Relaxed structures from a DFT study of these cases:
- TiCl4 adsorbed on a full inhibitor layer of acetylacetone (enol) (bound by Hacac → C5H7O2* + ½ H2; 3.4 per nm²) on bare TiN(100)
- the reaction TiCl4 → TiCl3* + Cl* at a full inhibitor layer of acetylacetone (enol) (bound by Hacac → C5H7O2* + ½ H2; 3.4 per nm²) on bare TiN(100)
- the reaction [C5H7O2]* + TiCl4 → Cl* + [C5H7O2]TiCl3* at a full inhibitor layer of acetylacetone (enol) (bound by Hacac → C5H7O2* + ½ H2; 3.4 per nm²) on bare TiN(100)
- TiCl4 adsorbed on a full inhibitor layer of acetylacetone (enol) (bound by Hacac → C5H7O2* + ½ H2; 3.4 per nm²), less one molecule per cell, on bare TiN(100)
- the reaction TiCl4 → TiCl3* + Cl* at a full inhibitor layer of acetylacetone (enol) (bound by Hacac → C5H7O2* + ½ H2; 3.4 per nm²), less one molecule per cell, on bare TiN(100)
- the reaction TiCl4 → TiCl4* (between the inhibitors) at a full inhibitor layer of acetylacetone (enol) (bound by Hacac → C5H7O2* + ½ H2; 3.4 per nm²), less one molecule per cell, on bare TiN(100)
- the reaction [C5H7O2]* + TiCl4 → Cl* + [C5H7O2]TiCl3* at a full inhibitor layer of acetylacetone (enol) (bound by Hacac → C5H7O2* + ½ H2; 3.4 per nm²), less one molecule per cell, on bare TiN(100)

They can include metastable forms and reference structures, such as a clean host or a free molecule. Learned potentials proposed many of the starting structures, and made any amorphous part.

A slab (C25H35N80O10Ti80), relaxed in r2SCAN+rVV10 with the first 80 atoms held:
230
Lattice="13.3585 0 0 0 13.3585 0 0 0 25" pbc="T T F"
N 0 0 6
N 6.679 0 6
Ti 4.676 0.668 6
Ti 11.355 0.668 6
N 2.672 1.336 6
N 9.351 1.336 6
Ti 0.668 2.004 6
Ti 7.347 2.004 6
N 5.343 2.672 6
N 12.023 2.672 6
Ti 3.34 3.34 6
Ti 10.019 3.34 6
N 1.336 4.008 6
N 8.015 4.008 6
Ti 6.011 4.676 6
Ti 12.691 4.676 6
N 4.008 5.343 6
N 10.687 5.343 6
Ti 2.004 6.011 6
Ti 8.683 6.011 6
N 0 6.679 6
N 6.679 6.679 6
Ti 4.676 7.347 6
Ti 11.355 7.347 6
N 2.672 8.015 6
N 9.351 8.015 6
Ti 0.668 8.683 6
Ti 7.347 8.683 6
N 5.343 9.351 6
N 12.023 9.351 6
Ti 3.34 10.019 6
Ti 10.019 10.019 6
N 1.336 10.687 6
N 8.015 10.687 6
Ti 6.011 11.355 6
Ti 12.691 11.355 6
N 4.008 12.023 6
N 10.687 12.023 6
Ti 2.004 12.691 6
Ti 8.683 12.691 6
Ti 0 0 8.112
Ti 6.679 0 8.112
N 4.676 0.668 8.112
N 11.355 0.668 8.112
Ti 2.672 1.336 8.112
Ti 9.351 1.336 8.112
N 0.668 2.004 8.112
N 7.347 2.004 8.112
Ti 5.343 2.672 8.112
Ti 12.023 2.672 8.112
N 3.34 3.34 8.112
N 10.019 3.34 8.112
Ti 1.336 4.008 8.112
Ti 8.015 4.008 8.112
N 6.011 4.676 8.112
N 12.691 4.676 8.112
Ti 4.008 5.343 8.112
Ti 10.687 5.343 8.112
N 2.004 6.011 8.112
N 8.683 6.011 8.112
Ti 0 6.679 8.112
Ti 6.679 6.679 8.112
N 4.676 7.347 8.112
N 11.355 7.347 8.112
Ti 2.672 8.015 8.112
Ti 9.351 8.015 8.112
N 0.668 8.683 8.112
N 7.347 8.683 8.112
Ti 5.343 9.351 8.112
Ti 12.023 9.351 8.112
N 3.34 10.019 8.112
N 10.019 10.019 8.112
Ti 1.336 10.687 8.112
Ti 8.015 10.687 8.112
N 6.011 11.355 8.112
N 12.691 11.355 8.112
Ti 4.008 12.023 8.112
Ti 10.687 12.023 8.112
N 2.004 12.691 8.112
N 8.683 12.691 8.112
N 0.001 0.006 10.244
N 6.681 0.005 10.243
Ti 4.644 0.662 10.22
Ti 11.321 0.666 10.231
Ti 0.692 2.015 10.229
Ti 7.381 2.011 10.238
N 5.345 2.675 10.239
Ti 3.313 3.335 10.222
Ti 10.007 3.347 10.238
Ti 6.039 4.698 10.23
Ti 12.705 4.681 10.202
N 4.002 5.342 10.249
Ti 1.973 6.012 10.221
Ti 8.674 5.991 10.224
Ti 11.371 7.318 10.206
Ti 4.664 7.351 10.239
N 9.356 8.014 10.235
Ti 0.689 8.669 10.229
Ti 7.337 8.653 10.209
N 12.028 9.347 10.233
N 5.336 9.35 10.239
Ti 3.32 10.026 10.23
Ti 10.025 10.048 10.21
N 8.008 10.688 10.235
Ti 5.989 11.36 10.224
Ti 12.698 11.357 10.228
Ti 2.032 12.68 10.232
Ti 8.715 12.705 10.222
N 2.67 1.333 10.264
N 9.352 1.344 10.272
N 12.024 2.669 10.255
N 1.339 4.006 10.265
N 8.014 4.006 10.264
N 10.69 5.341 10.254
N -0.001 6.684 10.262
N 6.674 6.68 10.261
N 2.672 8.01 10.273
N 1.331 10.684 10.27
N 4.009 12.017 10.264
N 10.695 12.025 10.259
Ti 5.346 2.67 12.21
N 12.705 4.663 12.167
Ti 4.008 5.35 12.23
Ti 9.344 8.019 12.208
Ti 5.348 9.344 12.226
Ti 12.017 9.361 12.208
Ti 8.016 10.683 12.208
Ti 6.679 13.352 12.22
Ti 13.349 13.351 12.22
N 4.702 0.676 12.318
N 11.38 0.676 12.337
N 0.661 1.982 12.299
N 7.327 1.993 12.344
Ti 12.011 2.698 12.292
N 5.98 4.674 12.321
N 1.994 5.995 12.345
N 8.713 6.024 12.339
N 4.672 7.343 12.35
N 11.324 7.387 12.267
N 0.637 8.665 12.321
N 7.357 8.702 12.338
N 3.353 10.008 12.306
N 10.011 9.998 12.338
N 12.689 11.353 12.332
N 1.989 12.693 12.31
N 8.664 12.68 12.331
Ti 2.676 1.324 12.42
Ti 9.364 1.324 12.434
N 3.343 3.357 12.354
N 10.024 3.352 12.353
Ti 8.02 4.008 12.394
Ti 10.693 5.34 12.393
Ti 6.693 6.683 12.405
Ti 2.666 8.018 12.43
Ti 1.35 10.693 12.425
N 6.036 11.345 12.354
Ti 4.015 12.02 12.421
Ti 10.69 12.019 12.407
Ti 1.329 3.998 12.504
Ti 13.339 6.673 12.52
O 0.849 3.867 14.344
O 12.853 6.37 14.282
O 2.789 1.274 14.387
O 9.468 1.311 14.447
O 7.715 4.143 14.387
O 6.722 6.802 14.415
O 2.563 8.057 14.398
O 1.336 10.634 14.375
O 4.016 12.05 14.372
O 10.603 11.995 14.367
C 11.685 5.615 14.461
C 12.994 3.411 14.717
H 5.387 2.344 14.793
C 11.868 4.21 14.78
H 0.383 1.4 14.885
H 10.49 7.346 14.923
H 10.974 3.714 15.149
H 12 1.549 15.221
H 7.041 1.841 15.154
C 6.737 3.969 15.178
C 12.974 2.03 15.338
C 10.678 6.346 15.329
C 6.268 2.558 15.418
H 9.727 5.81 15.38
C 6.185 6.375 15.484
C 1.961 7.97 15.517
H 9.311 9.937 15.546
C 10.043 11.931 15.509
C 3.148 1.24 15.605
H 1.435 5.929 15.608
C 1.026 10.297 15.56
C 4.061 12.263 15.62
C 9.437 0.995 15.674
H 3.418 3.337 15.84
C 6.078 5.021 15.831
H 4.854 7.996 15.825
H 12.858 11.76 15.818
C 1.27 9.034 16.116
H 10.971 10.09 16.092
C 9.988 10.566 16.136
H 5.586 10.862 16.112
C 3.695 0.112 16.233
H 8.97 3.028 16.185
H 3.062 6.272 16.189
C 2.032 6.636 16.195
C 9.537 13.042 16.181
H 3.944 10.248 16.284
H 13.188 2.08 16.413
H 5.93 2.407 16.444
C 2.965 2.509 16.39
H 11.061 6.483 16.351
C 5.611 7.434 16.381
C 0.36 11.372 16.373
H 1.906 2.758 16.462
C 4.579 11.123 16.451
H 1.06 12.204 16.491
H 6.406 8.138 16.642
C 9.307 2.117 16.674
H 5.435 4.768 16.665
H 10.287 2.308 17.123
H 0.884 8.861 17.112
H 1.651 6.663 17.215
H 9.634 10.59 17.166
H 9.277 12.907 17.224
H 3.876 0.188 17.298
H 5.173 7.032 17.292
H 3.398 2.443 17.388
H 0.043 11.025 17.356
H 8.628 1.849 17.485
H 4.605 11.354 17.515
